Relaxed surfaces of PdCrTiO6 (P42nm)

Miller indices refer to the conventional cell with roughly a = 4.6 Å, c = 9.1 Å. A slab's termination, or an adsorbate's site, needn't be the most stable one. Unless it was free, the lattice is the bulk crystal's, which may come from another functional.

A (100) slab (4 Cr, 24 O, 4 Pd and 4 Ti atoms), relaxed in RPBE:
36
Lattice="4.619 0 0 0.1109 9.0222 0 0 0 23.5332" pbc="T T F"
O 1.032 3.158 7.19
O 1.02 6.522 7.292
O 0.786 0.12 7.412
Pd 1.842 4.812 8.111
Cr 1.332 7.797 8.33
Ti 1.36 1.911 8.405
O 2.47 0.226 8.957
O 2.583 6.511 9.04
O 2.551 3.209 9.175
O 0.215 7.73 9.645
O 0.055 1.848 9.744
O 4.603 4.722 9.825
Pd 3.642 0.253 10.572
Ti 3.757 6.122 10.578
Cr 3.731 3.308 10.706
O 2.725 4.763 11.417
O 2.703 1.838 11.461
O 2.709 7.751 11.496
O 0.344 3.239 12.037
O 0.36 0.252 12.117
O 0.449 6.349 12.073
Cr 1.477 7.82 12.827
Ti 1.391 1.611 12.956
Pd 1.388 4.764 12.961
O 2.238 0.212 13.708
O 2.419 6.359 13.79
O 2.468 3.219 13.888
O 0.297 7.72 14.358
O 0.217 2 14.494
O 0.216 4.737 14.576
Ti 3.726 6.422 15.128
Cr 3.584 3.285 15.204
Pd 4.096 0.3 15.422
O 3.151 4.63 16.122
O 3.273 2.009 16.242
O 3.398 7.668 16.344

A (100) slab with O added as an adsorbate (8 Cr, 49 O, 8 Pd and 8 Ti atoms, net moment 1.5 μB), relaxed in RPBE with the first 42 atoms held:
73
Lattice="-9.238 0 0 4.5081 -9.0222 0 0 0 23.5332" pbc="T T F"
O -3.698 -5.864 5.94
O 0.921 -5.864 5.94
O -3.71 -2.501 6.042
O 0.909 -2.501 6.042
O -3.944 -8.902 6.162
O 0.675 -8.902 6.162
Pd -2.888 -4.211 6.861
Pd 1.731 -4.211 6.861
Cr -8.017 -1.225 7.08
Cr -3.398 -1.225 7.08
Ti -3.37 -7.112 7.155
Ti 1.249 -7.112 7.155
O -2.26 -8.796 7.707
O 2.359 -8.796 7.707
O -6.766 -2.511 7.79
O -2.147 -2.511 7.79
O -2.179 -5.813 7.925
O 2.44 -5.813 7.925
O -4.515 -1.292 8.395
O 0.104 -1.292 8.395
O -4.675 -7.175 8.494
O -0.056 -7.175 8.494
O -4.746 -4.3 8.575
O -0.127 -4.3 8.575
Pd -1.088 -8.769 9.322
Pd 3.531 -8.769 9.322
Ti -5.592 -2.901 9.328
Ti -0.973 -2.901 9.328
Cr -5.618 -5.714 9.456
Cr -0.999 -5.714 9.456
O -2.027 -7.184 10.211
O 2.592 -7.184 10.211
O -6.623 -4.259 10.167
O -2.004 -4.259 10.167
O -6.64 -1.271 10.246
O -2.021 -1.271 10.246
O -4.386 -5.783 10.787
O 0.233 -5.783 10.787
O -4.281 -2.673 10.823
O 0.338 -2.673 10.823
O -4.37 -8.77 10.867
O 0.249 -8.77 10.867
Cr -3.144 -1.142 11.517
Ti -3.522 -7.365 11.673
Pd 1.175 -4.209 11.75
Pd -3.441 -4.177 11.757
Ti 1.047 -7.272 11.879
Cr -7.913 -1.257 12.017
O 2.096 -8.887 12.411
O -2.442 -8.986 12.462
O -7.091 -2.629 12.608
O -2.432 -5.658 12.738
O -2.763 -2.435 12.701
O 2.131 -5.702 12.799
O 0.074 -1.133 13.148
O -4.359 -7.395 13.246
O 0.047 -7.478 13.259
O -4.824 -4.683 13.792
O -0.167 -4.698 13.826
O -4.805 -1.378 14.027
Pd 3.733 -8.624 14.186
Cr -1.626 -5.263 14.229
Cr -6.238 -5.304 14.283
Pd -0.982 -8.512 14.595
Ti -3.114 -2.15 14.845
O -2.385 -4.002 15.033
O 3.075 -6.772 15.062
O -1.632 -6.655 15.156
O -6.871 -4.058 15.238
O -1.995 -0.893 15.218
Ti -5.892 -2.22 15.333
O -6.598 -0.694 15.841
O -4.344 -2.5 16.231

A (100) slab with O added as an adsorbate (8 Cr, 49 O, 8 Pd and 8 Ti atoms, net moment 1.6 μB), relaxed in RPBE with the first 42 atoms held:
73
Lattice="-9.238 0 0 4.5081 -9.0222 0 0 0 23.5332" pbc="T T F"
O -3.698 -5.864 5.94
O 0.921 -5.864 5.94
O -3.71 -2.501 6.042
O 0.909 -2.501 6.042
O -3.944 -8.902 6.162
O 0.675 -8.902 6.162
Pd -2.888 -4.211 6.861
Pd 1.731 -4.211 6.861
Cr -8.017 -1.225 7.08
Cr -3.398 -1.225 7.08
Ti -3.37 -7.112 7.155
Ti 1.249 -7.112 7.155
O -2.26 -8.796 7.707
O 2.359 -8.796 7.707
O -6.766 -2.511 7.79
O -2.147 -2.511 7.79
O -2.179 -5.813 7.925
O 2.44 -5.813 7.925
O -4.515 -1.292 8.395
O 0.104 -1.292 8.395
O -4.675 -7.175 8.494
O -0.056 -7.175 8.494
O -4.746 -4.3 8.575
O -0.127 -4.3 8.575
Pd -1.088 -8.769 9.322
Pd 3.531 -8.769 9.322
Ti -5.592 -2.901 9.328
Ti -0.973 -2.901 9.328
Cr -5.618 -5.714 9.456
Cr -0.999 -5.714 9.456
O -2.027 -7.184 10.211
O 2.592 -7.184 10.211
O -6.623 -4.259 10.167
O -2.004 -4.259 10.167
O -6.64 -1.271 10.246
O -2.021 -1.271 10.246
O -4.386 -5.783 10.787
O 0.233 -5.783 10.787
O -4.281 -2.673 10.823
O 0.338 -2.673 10.823
O -4.37 -8.77 10.867
O 0.249 -8.77 10.867
Cr -7.841 -1.221 11.607
Cr -3.304 -1.109 11.62
Ti -3.434 -7.402 11.716
Pd 1.252 -4.276 11.682
Pd -3.349 -4.236 11.707
Ti 1.4 -7.208 11.803
O -2.487 -8.835 12.484
O 2.132 -8.793 12.484
O 2.265 -5.784 12.494
O -6.962 -2.697 12.528
O -2.331 -2.655 12.53
O -2.322 -5.801 12.645
O -4.469 -1.326 13.058
O 0.161 -1.337 13.107
O -4.566 -7.089 13.233
O 0.019 -7.051 13.241
O 0.058 -4.324 13.276
O -4.528 -4.246 13.306
Ti -1.034 -2.659 13.848
Cr -1.194 -5.78 13.95
Ti -5.718 -2.783 13.915
Pd -0.793 -8.772 14.03
Pd 3.826 -8.788 14.08
Cr -5.274 -5.761 14.578
O -1.547 -4.428 14.884
O -1.567 -7.053 14.967
O 3.011 -7.093 14.981
O -6.212 -4.352 14.971
O -6.009 -1.368 14.99
O -1.424 -1.403 15.056
O -4.108 -5.775 15.639

A (100) slab with O added as an adsorbate (8 Cr, 49 O, 8 Pd and 8 Ti atoms), relaxed in RPBE with the first 42 atoms held:
73
Lattice="-9.238 0 0 4.5081 -9.0222 0 0 0 23.5332" pbc="T T F"
O -3.698 -5.864 5.94
O 0.921 -5.864 5.94
O -3.71 -2.501 6.042
O 0.909 -2.501 6.042
O -3.944 -8.902 6.162
O 0.675 -8.902 6.162
Pd -2.888 -4.211 6.861
Pd 1.731 -4.211 6.861
Cr -8.017 -1.225 7.08
Cr -3.398 -1.225 7.08
Ti -3.37 -7.112 7.155
Ti 1.249 -7.112 7.155
O -2.26 -8.796 7.707
O 2.359 -8.796 7.707
O -6.766 -2.511 7.79
O -2.147 -2.511 7.79
O -2.179 -5.813 7.925
O 2.44 -5.813 7.925
O -4.515 -1.292 8.395
O 0.104 -1.292 8.395
O -4.675 -7.175 8.494
O -0.056 -7.175 8.494
O -4.746 -4.3 8.575
O -0.127 -4.3 8.575
Pd -1.088 -8.769 9.322
Pd 3.531 -8.769 9.322
Ti -5.592 -2.901 9.328
Ti -0.973 -2.901 9.328
Cr -5.618 -5.714 9.456
Cr -0.999 -5.714 9.456
O -2.027 -7.184 10.211
O 2.592 -7.184 10.211
O -6.623 -4.259 10.167
O -2.004 -4.259 10.167
O -6.64 -1.271 10.246
O -2.021 -1.271 10.246
O -4.386 -5.783 10.787
O 0.233 -5.783 10.787
O -4.281 -2.673 10.823
O 0.338 -2.673 10.823
O -4.37 -8.77 10.867
O 0.249 -8.77 10.867
Cr -7.884 -1.199 11.585
Cr -3.254 -1.211 11.587
Ti -3.342 -7.412 11.698
Ti 1.298 -7.421 11.71
Pd -3.332 -4.265 11.709
Pd 1.263 -4.246 11.7
O -2.496 -8.815 12.456
O 2.134 -8.807 12.476
O -6.937 -2.665 12.536
O -2.255 -2.681 12.52
O -2.262 -5.819 12.65
O 2.334 -5.796 12.65
O -4.406 -1.333 13.108
O 0.171 -1.294 13.11
O -4.532 -6.995 13.184
O 0.126 -7.046 13.313
O -4.508 -4.29 13.333
O 0.05 -4.265 13.284
Cr -5.761 -5.7 13.943
Ti -0.961 -2.675 13.858
Ti -5.637 -2.621 13.875
Cr -1.169 -5.865 13.982
Pd -0.64 -8.783 14.173
Pd 4.067 -8.673 14.216
O -6.228 -4.356 14.86
O -1.573 -7.152 14.975
O 3.25 -6.951 15.024
O -1.443 -4.559 14.969
O -5.972 -1.386 15.096
O -2.115 -1.936 15.237
O -0.856 -1.295 15.386

A (100) slab (8 Cr, 48 O, 8 Pd and 8 Ti atoms), relaxed in RPBE with the first 42 atoms held:
72
Lattice="-9.238 0 0 4.5081 -9.0222 0 0 0 23.5332" pbc="T T F"
O -3.698 -5.864 5.94
O 0.921 -5.864 5.94
O -3.71 -2.501 6.042
O 0.909 -2.501 6.042
O -3.944 -8.902 6.162
O 0.675 -8.902 6.162
Pd -2.888 -4.211 6.861
Pd 1.731 -4.211 6.861
Cr -8.017 -1.225 7.08
Cr -3.398 -1.225 7.08
Ti -3.37 -7.112 7.155
Ti 1.249 -7.112 7.155
O -2.26 -8.796 7.707
O 2.359 -8.796 7.707
O -6.766 -2.511 7.79
O -2.147 -2.511 7.79
O -2.179 -5.813 7.925
O 2.44 -5.813 7.925
O -4.515 -1.292 8.395
O 0.104 -1.292 8.395
O -4.675 -7.175 8.494
O -0.056 -7.175 8.494
O -4.746 -4.3 8.575
O -0.127 -4.3 8.575
Pd -1.088 -8.769 9.322
Pd 3.531 -8.769 9.322
Ti -5.592 -2.901 9.328
Ti -0.973 -2.901 9.328
Cr -5.618 -5.714 9.456
Cr -0.999 -5.714 9.456
O -2.027 -7.184 10.211
O 2.592 -7.184 10.211
O -6.623 -4.259 10.167
O -2.004 -4.259 10.167
O -6.64 -1.271 10.246
O -2.021 -1.271 10.246
O -4.386 -5.783 10.787
O 0.233 -5.783 10.787
O -4.281 -2.673 10.823
O 0.338 -2.673 10.823
O -4.37 -8.77 10.867
O 0.249 -8.77 10.867
Cr -7.873 -1.203 11.577
Cr -3.253 -1.204 11.58
Ti -3.338 -7.411 11.709
Ti 1.277 -7.414 11.707
Pd -3.342 -4.258 11.711
Pd 1.278 -4.26 11.712
O -2.493 -8.812 12.458
O 2.129 -8.813 12.458
O -6.93 -2.662 12.543
O -2.31 -2.662 12.537
O -2.262 -5.803 12.641
O 2.361 -5.803 12.644
O -4.433 -1.3 13.107
O 0.185 -1.302 13.111
O -4.51 -7.022 13.244
O 0.108 -7.024 13.241
O -4.514 -4.284 13.328
O 0.102 -4.287 13.328
Ti -5.626 -2.6 13.883
Ti -1.009 -2.597 13.879
Cr -5.761 -5.733 13.956
Cr -1.144 -5.729 13.956
Pd -0.63 -8.72 14.171
Pd 3.976 -8.719 14.166
O -6.196 -4.389 14.877
O -1.587 -4.387 14.872
O -1.445 -7.007 14.995
O 3.164 -7.011 14.994
O -5.949 -1.35 15.096
O -1.349 -1.349 15.088

A (100) slab with CO added as an adsorbate (1 C, 8 Cr, 49 O, 8 Pd and 8 Ti atoms, net moment 2 μB), relaxed in RPBE with the first 42 atoms held:
74
Lattice="-9.238 0 0 4.5081 -9.0222 0 0 0 23.5332" pbc="T T F"
O -3.698 -5.864 5.94
O 0.921 -5.864 5.94
O -3.71 -2.501 6.042
O 0.909 -2.501 6.042
O -3.944 -8.902 6.162
O 0.675 -8.902 6.162
Pd -2.888 -4.211 6.861
Pd 1.731 -4.211 6.861
Cr -8.017 -1.225 7.08
Cr -3.398 -1.225 7.08
Ti -3.37 -7.112 7.155
Ti 1.249 -7.112 7.155
O -2.26 -8.796 7.707
O 2.359 -8.796 7.707
O -6.766 -2.511 7.79
O -2.147 -2.511 7.79
O -2.179 -5.813 7.925
O 2.44 -5.813 7.925
O -4.515 -1.292 8.395
O 0.104 -1.292 8.395
O -4.675 -7.175 8.494
O -0.056 -7.175 8.494
O -4.746 -4.3 8.575
O -0.127 -4.3 8.575
Pd -1.088 -8.769 9.322
Pd 3.531 -8.769 9.322
Ti -5.592 -2.901 9.328
Ti -0.973 -2.901 9.328
Cr -5.618 -5.714 9.456
Cr -0.999 -5.714 9.456
O -2.027 -7.184 10.211
O 2.592 -7.184 10.211
O -6.623 -4.259 10.167
O -2.004 -4.259 10.167
O -6.64 -1.271 10.246
O -2.021 -1.271 10.246
O -4.386 -5.783 10.787
O 0.233 -5.783 10.787
O -4.281 -2.673 10.823
O 0.338 -2.673 10.823
O -4.37 -8.77 10.867
O 0.249 -8.77 10.867
Ti 1.325 -7.404 11.625
Cr -7.853 -1.194 11.552
Cr -3.239 -1.224 11.559
Ti -3.333 -7.401 11.705
Pd -3.315 -4.291 11.726
Pd 1.21 -4.242 11.734
O -2.507 -8.806 12.472
O 2.091 -8.792 12.463
O -7.021 -2.677 12.612
O -2.292 -2.644 12.564
O -2.212 -5.908 12.693
O 2.207 -5.804 12.716
O -4.474 -1.357 13.098
O -4.581 -7.013 13.25
O 0.167 -1.249 13.167
O -4.526 -4.328 13.335
O 0.055 -7.18 13.468
Ti -5.599 -2.694 13.823
Ti -1.007 -2.446 13.909
Cr -1.098 -6.003 13.981
Cr -5.825 -5.759 13.97
Pd 3.911 -8.672 14.204
O -0.551 -4.385 14.197
Pd -0.62 -8.949 14.381
O -6.225 -4.427 14.905
O 3.103 -7.017 15.038
O -1.524 -1.289 15.114
O -5.832 -1.577 15.223
O -1.783 -6.637 15.288
O 0.801 -3.07 17.352
C -7.462 -3.117 18.009
O -6.495 -3.166 18.671

A (100) slab with CO added as an adsorbate (1 C, 8 Cr, 49 O, 8 Pd and 8 Ti atoms), relaxed in RPBE with the first 42 atoms held:
74
Lattice="-9.238 0 0 4.5081 -9.0222 0 0 0 23.5332" pbc="T T F"
O -3.698 -5.864 5.94
O 0.921 -5.864 5.94
O -3.71 -2.501 6.042
O 0.909 -2.501 6.042
O -3.944 -8.902 6.162
O 0.675 -8.902 6.162
Pd -2.888 -4.211 6.861
Pd 1.731 -4.211 6.861
Cr -8.017 -1.225 7.08
Cr -3.398 -1.225 7.08
Ti -3.37 -7.112 7.155
Ti 1.249 -7.112 7.155
O -2.26 -8.796 7.707
O 2.359 -8.796 7.707
O -6.766 -2.511 7.79
O -2.147 -2.511 7.79
O -2.179 -5.813 7.925
O 2.44 -5.813 7.925
O -4.515 -1.292 8.395
O 0.104 -1.292 8.395
O -4.675 -7.175 8.494
O -0.056 -7.175 8.494
O -4.746 -4.3 8.575
O -0.127 -4.3 8.575
Pd -1.088 -8.769 9.322
Pd 3.531 -8.769 9.322
Ti -5.592 -2.901 9.328
Ti -0.973 -2.901 9.328
Cr -5.618 -5.714 9.456
Cr -0.999 -5.714 9.456
O -2.027 -7.184 10.211
O 2.592 -7.184 10.211
O -6.623 -4.259 10.167
O -2.004 -4.259 10.167
O -6.64 -1.271 10.246
O -2.021 -1.271 10.246
O -4.386 -5.783 10.787
O 0.233 -5.783 10.787
O -4.281 -2.673 10.823
O 0.338 -2.673 10.823
O -4.37 -8.77 10.867
O 0.249 -8.77 10.867
Ti -3.262 -7.35 11.532
Cr -7.85 -1.162 11.563
Cr -3.266 -1.188 11.596
Ti 1.356 -7.374 11.676
Pd -3.367 -4.227 11.737
Pd 1.257 -4.236 11.707
O -2.55 -8.773 12.441
O 2.084 -8.77 12.502
O -2.336 -2.668 12.513
O -7.026 -2.622 12.571
O 2.183 -5.88 12.727
O -2.644 -6.016 12.852
O -4.45 -1.362 13.088
O 0.043 -1.099 13.124
O 0.063 -4.211 13.248
O -4.501 -4.181 13.308
O -0.213 -7.213 13.414
Ti -0.788 -2.634 13.632
Ti -5.581 -2.749 13.822
Cr -1.555 -6.463 14.2
Pd -5.306 -0.014 14.293
O -5.19 -7.084 14.469
Cr 2.749 -6.002 14.45
Pd -0.603 -0.136 14.938
O -6.221 -4.473 15.015
O -1.318 -5.195 15.123
O -2.119 -7.674 15.195
O -1.006 -2.071 15.336
O -5.758 -1.692 15.28
O 1.629 -6.637 15.374
C 3.389 -8.76 16.703
O 3.114 -8.585 17.798

A (100) slab with CO added as an adsorbate (1 C, 8 Cr, 49 O, 8 Pd and 8 Ti atoms), relaxed in RPBE with the first 42 atoms held:
74
Lattice="-9.238 0 0 4.5081 -9.0222 0 0 0 23.5332" pbc="T T F"
O -3.698 -5.864 5.94
O 0.921 -5.864 5.94
O -3.71 -2.501 6.042
O 0.909 -2.501 6.042
O -3.944 -8.902 6.162
O 0.675 -8.902 6.162
Pd -2.888 -4.211 6.861
Pd 1.731 -4.211 6.861
Cr -8.017 -1.225 7.08
Cr -3.398 -1.225 7.08
Ti -3.37 -7.112 7.155
Ti 1.249 -7.112 7.155
O -2.26 -8.796 7.707
O 2.359 -8.796 7.707
O -6.766 -2.511 7.79
O -2.147 -2.511 7.79
O -2.179 -5.813 7.925
O 2.44 -5.813 7.925
O -4.515 -1.292 8.395
O 0.104 -1.292 8.395
O -4.675 -7.175 8.494
O -0.056 -7.175 8.494
O -4.746 -4.3 8.575
O -0.127 -4.3 8.575
Pd -1.088 -8.769 9.322
Pd 3.531 -8.769 9.322
Ti -5.592 -2.901 9.328
Ti -0.973 -2.901 9.328
Cr -5.618 -5.714 9.456
Cr -0.999 -5.714 9.456
O -2.027 -7.184 10.211
O 2.592 -7.184 10.211
O -6.623 -4.259 10.167
O -2.004 -4.259 10.167
O -6.64 -1.271 10.246
O -2.021 -1.271 10.246
O -4.386 -5.783 10.787
O 0.233 -5.783 10.787
O -4.281 -2.673 10.823
O 0.338 -2.673 10.823
O -4.37 -8.77 10.867
O 0.249 -8.77 10.867
Cr -3.257 -1.211 11.575
Ti 1.275 -7.385 11.69
Pd -3.418 -4.254 11.735
Pd 1.269 -4.236 11.693
Cr -7.95 -1.158 11.687
Ti -3.555 -7.354 11.873
O -6.853 -2.631 12.449
O -2.541 -8.82 12.483
O 2.188 -8.764 12.546
O -2.4 -2.676 12.567
O -2.434 -5.807 12.753
O 2.313 -5.678 12.76
O 0.206 -1.498 13.008
O -4.457 -1.224 13.132
O -4.733 -7.245 13.199
O 0.051 -6.983 13.194
O -0.034 -4.314 13.21
Cr -1.185 -5.702 13.93
Ti -1.141 -2.718 13.899
Ti -5.712 -2.369 13.922
O -4.803 -4.172 13.967
Pd 3.598 -8.746 14.159
Pd -0.671 -8.619 14.175
Cr -6.237 -5.095 14.294
O -1.623 -4.358 14.91
O -7.152 -3.88 14.888
O -1.41 -6.949 15.038
O -1.617 -1.427 15.026
O -6.075 -1.155 15.154
O -6.118 -6.216 15.42
C -4.592 -8.573 15.723
O -4.03 -8.492 16.712

A (100) slab with CO added as an adsorbate (1 C, 8 Cr, 49 O, 8 Pd and 8 Ti atoms), relaxed in RPBE with the first 42 atoms held:
74
Lattice="-9.238 0 0 4.5081 -9.0222 0 0 0 23.5332" pbc="T T F"
O -3.698 -5.864 5.94
O 0.921 -5.864 5.94
O -3.71 -2.501 6.042
O 0.909 -2.501 6.042
O -3.944 -8.902 6.162
O 0.675 -8.902 6.162
Pd -2.888 -4.211 6.861
Pd 1.731 -4.211 6.861
Cr -8.017 -1.225 7.08
Cr -3.398 -1.225 7.08
Ti -3.37 -7.112 7.155
Ti 1.249 -7.112 7.155
O -2.26 -8.796 7.707
O 2.359 -8.796 7.707
O -6.766 -2.511 7.79
O -2.147 -2.511 7.79
O -2.179 -5.813 7.925
O 2.44 -5.813 7.925
O -4.515 -1.292 8.395
O 0.104 -1.292 8.395
O -4.675 -7.175 8.494
O -0.056 -7.175 8.494
O -4.746 -4.3 8.575
O -0.127 -4.3 8.575
Pd -1.088 -8.769 9.322
Pd 3.531 -8.769 9.322
Ti -5.592 -2.901 9.328
Ti -0.973 -2.901 9.328
Cr -5.618 -5.714 9.456
Cr -0.999 -5.714 9.456
O -2.027 -7.184 10.211
O 2.592 -7.184 10.211
O -6.623 -4.259 10.167
O -2.004 -4.259 10.167
O -6.64 -1.271 10.246
O -2.021 -1.271 10.246
O -4.386 -5.783 10.787
O 0.233 -5.783 10.787
O -4.281 -2.673 10.823
O 0.338 -2.673 10.823
O -4.37 -8.77 10.867
O 0.249 -8.77 10.867
Cr -7.827 -1.183 11.583
Cr -3.235 -1.191 11.553
Ti -3.364 -7.343 11.652
Pd -3.349 -4.269 11.721
Pd 1.202 -4.243 11.724
Ti 1.063 -7.388 11.902
O -2.494 -8.814 12.461
O 2.055 -8.824 12.489
O -2.25 -5.813 12.64
O -2.327 -2.672 12.575
O -7.056 -2.645 12.575
O 2.158 -5.794 12.769
O -4.513 -1.375 13.106
O 0.133 -1.174 13.139
O -4.569 -6.974 13.224
O -0.126 -7.219 13.294
O -4.609 -4.305 13.262
Ti -5.669 -2.663 13.847
Ti -1.062 -2.299 13.932
Cr -5.83 -5.715 13.969
Pd -0.92 -8.916 14.121
Pd 3.92 -8.593 14.198
Cr -1.831 -6.038 14.392
O -0.136 -3.94 14.472
O -6.2 -4.387 14.916
O 3.157 -6.958 15.064
O -6.107 -1.514 15.132
O -1.575 -1.147 15.131
O -1.928 -7.502 15.184
O -2.714 -4.997 15.197
C -0.207 -5.017 15.225
O 0.415 -5.373 16.182

A (100) slab with CO added as an adsorbate (1 C, 8 Cr, 49 O, 8 Pd and 8 Ti atoms, net moment 1.5 μB), relaxed in RPBE with the first 42 atoms held:
74
Lattice="-9.238 0 0 4.5081 -9.0222 0 0 0 23.5332" pbc="T T F"
O -3.698 -5.864 5.94
O 0.921 -5.864 5.94
O -3.71 -2.501 6.042
O 0.909 -2.501 6.042
O -3.944 -8.902 6.162
O 0.675 -8.902 6.162
Pd -2.888 -4.211 6.861
Pd 1.731 -4.211 6.861
Cr -8.017 -1.225 7.08
Cr -3.398 -1.225 7.08
Ti -3.37 -7.112 7.155
Ti 1.249 -7.112 7.155
O -2.26 -8.796 7.707
O 2.359 -8.796 7.707
O -6.766 -2.511 7.79
O -2.147 -2.511 7.79
O -2.179 -5.813 7.925
O 2.44 -5.813 7.925
O -4.515 -1.292 8.395
O 0.104 -1.292 8.395
O -4.675 -7.175 8.494
O -0.056 -7.175 8.494
O -4.746 -4.3 8.575
O -0.127 -4.3 8.575
Pd -1.088 -8.769 9.322
Pd 3.531 -8.769 9.322
Ti -5.592 -2.901 9.328
Ti -0.973 -2.901 9.328
Cr -5.618 -5.714 9.456
Cr -0.999 -5.714 9.456
O -2.027 -7.184 10.211
O 2.592 -7.184 10.211
O -6.623 -4.259 10.167
O -2.004 -4.259 10.167
O -6.64 -1.271 10.246
O -2.021 -1.271 10.246
O -4.386 -5.783 10.787
O 0.233 -5.783 10.787
O -4.281 -2.673 10.823
O 0.338 -2.673 10.823
O -4.37 -8.77 10.867
O 0.249 -8.77 10.867
Ti 1.354 -7.374 11.55
Cr -7.858 -1.198 11.552
Cr -3.239 -1.197 11.552
Ti -3.301 -7.402 11.719
Pd -3.333 -4.286 11.705
Pd 1.189 -4.25 11.758
O -2.514 -8.803 12.488
O 2.03 -8.766 12.488
O -7.053 -2.693 12.637
O -2.363 -2.622 12.594
O -2.213 -5.893 12.672
O 2.076 -5.874 12.78
O -4.593 -1.274 13.092
O 0.147 -1.248 13.156
O -4.622 -7.03 13.27
O -4.585 -4.354 13.278
Ti -5.524 -2.734 13.739
Ti -1.026 -2.445 13.896
O -0.243 -7.192 14.044
Cr -5.895 -5.86 14.003
Cr -1.29 -5.877 14.138
Pd 3.888 -8.705 14.215
O -0.513 -4.327 14.182
Pd -5.045 -0.123 14.725
O -6.228 -4.544 14.929
O 3.033 -7.108 15.082
O -1.503 -1.325 15.159
O -2.262 -6.038 15.381
O -5.594 -1.897 15.356
O -0.962 -8.429 16.888
C -5.83 -0.126 17.758
O -6.182 -0.792 18.647

A (100) slab (8 Cr, 48 O, 8 Pd and 8 Ti atoms), relaxed in RPBE with the first 42 atoms held:
72
Lattice="-9.238 0 0 4.5081 -9.0222 0 0 0 23.5332" pbc="T T F"
O -3.698 -5.864 5.94
O 0.921 -5.864 5.94
O -3.71 -2.501 6.042
O 0.909 -2.501 6.042
O -3.944 -8.902 6.162
O 0.675 -8.902 6.162
Pd -2.888 -4.211 6.861
Pd 1.731 -4.211 6.861
Cr -8.017 -1.225 7.08
Cr -3.398 -1.225 7.08
Ti -3.37 -7.112 7.155
Ti 1.249 -7.112 7.155
O -2.26 -8.796 7.707
O 2.359 -8.796 7.707
O -6.766 -2.511 7.79
O -2.147 -2.511 7.79
O -2.179 -5.813 7.925
O 2.44 -5.813 7.925
O -4.515 -1.292 8.395
O 0.104 -1.292 8.395
O -4.675 -7.175 8.494
O -0.056 -7.175 8.494
O -4.746 -4.3 8.575
O -0.127 -4.3 8.575
Pd -1.088 -8.769 9.322
Pd 3.531 -8.769 9.322
Ti -5.592 -2.901 9.328
Ti -0.973 -2.901 9.328
Cr -5.618 -5.714 9.456
Cr -0.999 -5.714 9.456
O -2.027 -7.184 10.211
O 2.592 -7.184 10.211
O -6.623 -4.259 10.167
O -2.004 -4.259 10.167
O -6.64 -1.271 10.246
O -2.021 -1.271 10.246
O -4.386 -5.783 10.787
O 0.233 -5.783 10.787
O -4.281 -2.673 10.823
O 0.338 -2.673 10.823
O -4.37 -8.77 10.867
O 0.249 -8.77 10.867
Ti -3.259 -7.351 11.539
Cr -7.848 -1.162 11.564
Cr -3.268 -1.185 11.592
Ti 1.358 -7.371 11.665
Pd -3.365 -4.231 11.733
Pd 1.254 -4.231 11.714
O -2.541 -8.772 12.441
O 2.088 -8.773 12.499
O -2.331 -2.672 12.505
O -6.999 -2.633 12.553
O 2.168 -5.882 12.719
O -2.609 -6.003 12.835
O -4.446 -1.361 13.093
O 0.1 -1.162 13.097
O -4.492 -4.19 13.314
O 0.08 -4.181 13.285
O -0.201 -7.205 13.457
Ti -0.83 -2.633 13.659
Ti -5.571 -2.752 13.812
Cr -1.552 -6.445 14.21
O -5.073 -7.079 14.276
Pd -5.31 -0.016 14.306
Cr 2.82 -6.057 14.407
Pd -0.696 -0.032 14.719
O -6.213 -4.547 15.024
O -1.332 -5.168 15.131
O -2.123 -7.659 15.193
O -1.135 -1.864 15.28
O -5.786 -1.707 15.27
O 1.818 -6.863 15.351
